Relaxed point defects in Nb2Mo4C5 (C2/m)

Each is one defect in a periodic cell, named by the atoms that it adds and removes. Nearby atoms may have rearranged, and its site needn't be the most stable one. Unless it was free, the lattice is the bulk crystal's, which may come from another functional.

O in place of one C atom (C29Mo24Nb12O), relaxed in r2SCAN:
66
Lattice="-3.5252 0 10.0209 -9.7938 -4.7737 4.9755 19.5875 0 -9.951" pbc="T T T"
C 16.024 -1.531 -7.458
Mo 14.169 -1.749 -6.265
Nb 17.022 -0.003 -6.256
O 9.798 -3.242 -4.974
C 12.455 -1.628 -4.962
Nb 7.96 -0.021 -3.681
Mo 7.957 -3.089 -3.581
Mo 10.847 -1.573 -3.534
C 8.914 -4.767 -2.468
C 6.199 -3.245 -2.465
C 8.933 -1.556 -2.524
C 14.263 -1.535 -2.455
C 6.26 -0.004 -2.497
Mo 4.369 -3.027 -1.297
Mo 9.735 -3.019 -1.313
Mo 7.079 -1.753 -1.312
Mo 12.399 -1.75 -1.253
Nb 15.238 -0.056 -1.289
Nb 4.584 -0.015 -1.304
C 2.679 -3.17 0.014
C 8.035 -3.179 0.036
C 0.004 -1.582 0.002
C 5.379 -1.606 0.017
C 10.691 -1.606 0.056
Nb 3.479 -4.764 1.34
Mo 0.967 -2.994 1.308
Mo 3.671 -1.751 1.325
Mo -1.705 -1.721 1.315
Mo 6.335 -3.019 1.386
Mo 8.99 -1.753 1.384
Nb 0.831 -0.056 1.362
Nb 11.486 -0.016 1.377
C 7.156 -4.767 2.542
C 1.799 -4.741 2.527
C -0.885 -3.234 2.497
C 1.807 -1.534 2.527
C 4.491 -3.236 2.551
C 7.136 -1.555 2.596
C 9.81 -0.003 2.57
Mo 5.222 -1.573 3.606
Nb 0.111 -4.762 3.706
Mo 8.113 -3.088 3.653
Mo -2.732 -3.018 3.671
Mo 2.637 -3.02 3.721
Mo -0.067 -1.752 3.694
Nb 8.11 -0.02 3.753
C -4.431 -3.176 5.005
C 0.913 -3.175 5.018
C -1.759 -1.593 5.012
C 3.614 -1.628 5.034
Nb -3.628 -4.762 6.318
Mo -6.155 -3.02 6.303
Mo -3.45 -1.752 6.33
Mo 1.9 -1.748 6.337
Nb -0.951 -0.003 6.329
Mo -0.786 -3.018 6.353
C -5.316 -4.74 7.497
C -8.008 -3.236 7.473
C -2.633 -3.234 7.527
C 0.046 -1.531 7.531
Nb -6.998 -4.764 8.683
Mo -4.485 -2.993 8.716
Mo -1.812 -1.721 8.708
C -6.197 -3.169 10.01
Mo -7.886 -3.028 11.32
C -9.717 -3.245 12.488
